Relaxed structures: F-43m ZnSe(111)A on R3m InSe(0001)

4 cells of ZnSe(111)A on 4 of InSe(0001), with [1-10] along [1-210]; the film is strained by +0.8% and +0.8% in the plane and −0.4% along its normal. The learned potential PET-MAD placed the film on the substrate, for up to three pairs of terminations. DFT then relaxed up to 6 Å on each side of the interface, with the rest of the substrate held and the rest of the film rigid, and the same atoms of each slab alone.

The strained slab of F-43m ZnSe(111)A alone (28 Se and 28 Zn atoms), relaxed in r2SCAN+rVV10:
56
Lattice="8.044 0 0 -4.022 6.9663 0 0 0 33.6" pbc="T T F"
Zn 6.044 0.994 6.598
Zn 0.153 4.721 6.6
Zn 3.893 4.72 6.6
Se 0.172 0.087 6.666
Se 3.873 0.088 6.663
Se 2.023 3.291 6.663
Se -1.998 3.479 6.705
Zn 2.031 3.464 9.113
Zn -3.993 6.965 9.115
Zn 0.011 6.964 9.113
Zn -1.992 3.476 9.195
Se 2.03 5.796 9.943
Se 0.023 2.312 9.958
Se 4.037 2.312 9.957
Se -1.992 5.802 9.958
Zn 0.023 2.312 12.396
Zn 4.045 2.312 12.396
Zn -1.988 5.795 12.396
Zn 2.034 5.795 12.396
Se 2.034 1.151 13.197
Se 6.056 1.151 13.197
Se 0.023 4.634 13.197
Se 4.045 4.634 13.197
Zn 2.034 1.151 15.643
Zn 6.056 1.151 15.643
Zn 0.023 4.634 15.643
Zn 4.045 4.634 15.643
Se -1.988 3.473 16.444
Se 2.034 3.473 16.444
Se -3.999 6.956 16.444
Se 0.023 6.956 16.444
Zn -1.988 3.473 18.89
Zn 2.034 3.473 18.89
Zn -3.999 6.956 18.89
Zn 0.023 6.956 18.89
Se 0.023 2.312 19.69
Se 4.045 2.312 19.69
Se -1.988 5.795 19.69
Se 2.034 5.795 19.69
Zn 0.023 2.312 22.137
Zn 4.045 2.312 22.137
Zn -1.988 5.795 22.137
Zn 2.034 5.795 22.137
Se 6.058 1.153 22.887
Se 0.021 4.63 22.886
Se 4.048 4.632 22.889
Se 2.033 1.151 23.032
Zn 6.059 1.317 25.313
Zn -0.113 4.551 25.313
Zn 4.192 4.556 25.318
Zn 2.023 1.149 25.514
Se 2.041 3.541 26.231
Se 0.08 6.928 26.219
Se 3.981 6.922 26.243
Se -1.981 3.474 26.347
Zn 2.025 5.795 27.002

The interface (24 In, 52 Se and 28 Zn atoms), relaxed in r2SCAN+rVV10:
104
Lattice="8.044 0 0 -4.022 6.9663 0 0 0 60.48" pbc="T T F"
Se 0.005 0.006 6.824
Se 4.027 0.006 6.824
Se -2.006 3.489 6.824
Se 2.016 3.489 6.824
In 0.005 2.328 8.097
In 4.027 2.328 8.097
In -2.006 5.812 8.097
In 2.016 5.812 8.097
In 0 2.322 10.893
In 4.022 2.322 10.893
In -2.011 5.805 10.893
In 2.011 5.805 10.893
Se 0 0 12.163
Se 4.022 0 12.163
Se -2.011 3.483 12.163
Se 2.011 3.483 12.163
Se 0 2.322 15.267
Se 4.022 2.322 15.267
Se -2.011 5.805 15.267
Se 2.011 5.805 15.267
In 2.011 1.161 16.537
In 6.033 1.161 16.537
In 0 4.644 16.537
In 4.022 4.644 16.537
In 2.011 1.161 19.325
In 6.033 1.161 19.325
In 0 4.644 19.325
In 4.022 4.644 19.325
Se 0 2.322 20.596
Se 4.022 2.322 20.596
Se -2.011 5.805 20.596
Se 2.011 5.805 20.596
Se 2.011 1.161 23.7
Se 6.033 1.161 23.7
Se 0 4.644 23.7
Se 4.022 4.644 23.7
In 0 0.001 24.933
In -2.011 3.485 24.977
In 2.008 3.485 24.976
In -0.002 6.966 24.976
In -4.004 6.965 27.676
In 4.031 0 27.777
In -2.005 3.483 27.777
In 2.016 3.487 27.776
Se 1.986 1.142 29.007
Se 6.09 1.133 28.995
Se 4.03 4.69 29.003
Se 0.007 4.644 29.066
Se 4.083 2.331 31.563
Zn 2.3 1.295 33.037
Zn 5.876 1.298 33.032
Zn 4.091 4.396 33.038
Se 0.065 0.009 33.559
Zn 0.075 4.648 33.938
Se -1.933 3.497 34.156
Se 2.078 3.492 34.17
Se 0.067 6.963 34.158
Zn 0.079 0.004 36.217
Zn -1.925 3.492 36.574
Zn 2.082 3.492 36.583
Zn 0.079 6.963 36.575
Se 0.077 2.328 37.291
Se 4.099 2.328 37.291
Se -1.934 5.811 37.291
Se 2.088 5.811 37.291
Zn 0.077 2.328 39.738
Zn 4.099 2.328 39.738
Zn -1.934 5.811 39.738
Zn 2.088 5.811 39.738
Se 2.088 1.167 40.538
Se 6.11 1.167 40.538
Se 0.077 4.65 40.538
Se 4.099 4.65 40.538
Zn 2.088 1.167 42.985
Zn 6.11 1.167 42.985
Zn 0.077 4.65 42.985
Zn 4.099 4.65 42.985
Se 0.077 0.006 43.785
Se 4.099 0.006 43.785
Se -1.934 3.489 43.785
Se 2.088 3.489 43.785
Zn 0.077 0.006 46.231
Zn 4.099 0.006 46.231
Zn -1.934 3.489 46.231
Zn 2.088 3.489 46.231
Se 0.077 2.328 47.032
Se 4.099 2.328 47.032
Se -1.934 5.811 47.032
Se 2.088 5.811 47.032
Zn 0.062 2.322 49.481
Zn 4.12 2.32 49.48
Zn -1.934 5.814 49.469
Zn 2.089 5.833 49.481
Se 2.09 1.186 50.284
Se 6.114 1.169 50.257
Se 0.092 4.645 50.285
Se 4.085 4.643 50.285
Zn 2.095 0.671 52.66
Zn 6.117 1.175 52.712
Zn -0.346 4.902 52.663
Zn 4.537 4.903 52.66
Se 0.048 0.03 53.671
Se 4.144 0.029 53.67
Se -1.927 3.456 53.675

The strained slab of F-43m ZnSe(111)A alone (28 Se and 28 Zn atoms), relaxed in r2SCAN+rVV10:
56
Lattice="8.044 0 0 -4.022 6.9663 0 0 0 35.84" pbc="T T F"
Se 4.105 2.337 6.845
Zn 2.334 1.311 8.363
Zn 5.873 1.311 8.365
Zn 4.108 4.381 8.367
Se 0.081 0.008 8.908
Zn 0.083 4.655 9.269
Se 4.102 0.001 9.489
Se -1.918 3.498 9.491
Se 2.086 3.498 9.487
Zn 0.086 0.006 11.539
Zn 4.108 -0.001 11.907
Zn -1.918 3.493 11.909
Zn 2.091 3.493 11.905
Se 0.086 2.328 12.61
Se 4.108 2.328 12.61
Se -1.925 5.811 12.61
Se 2.097 5.811 12.61
Zn 0.086 2.328 15.057
Zn 4.108 2.328 15.057
Zn -1.925 5.811 15.057
Zn 2.097 5.811 15.057
Se 2.097 1.167 15.857
Se 6.119 1.167 15.857
Se 0.086 4.65 15.857
Se 4.108 4.65 15.857
Zn 2.097 1.167 18.304
Zn 6.119 1.167 18.304
Zn 0.086 4.65 18.304
Zn 4.108 4.65 18.304
Se 0.086 0.006 19.104
Se 4.108 0.006 19.104
Se -1.925 3.489 19.104
Se 2.097 3.489 19.104
Zn 0.086 0.006 21.551
Zn 4.108 0.006 21.551
Zn -1.925 3.489 21.551
Zn 2.097 3.489 21.551
Se 0.086 2.328 22.351
Se 4.108 2.328 22.351
Se -1.925 5.811 22.351
Se 2.097 5.811 22.351
Zn 0.071 2.322 24.8
Zn 4.129 2.32 24.8
Zn -1.925 5.814 24.788
Zn 2.098 5.833 24.8
Se 2.099 1.186 25.603
Se 6.123 1.169 25.576
Se 0.101 4.645 25.604
Se 4.094 4.643 25.604
Zn 2.104 0.671 27.98
Zn 6.126 1.175 28.031
Zn -0.337 4.901 27.982
Zn 4.546 4.903 27.98
Se 0.057 0.03 28.99
Se 4.153 0.029 28.989
Se -1.917 3.456 28.995
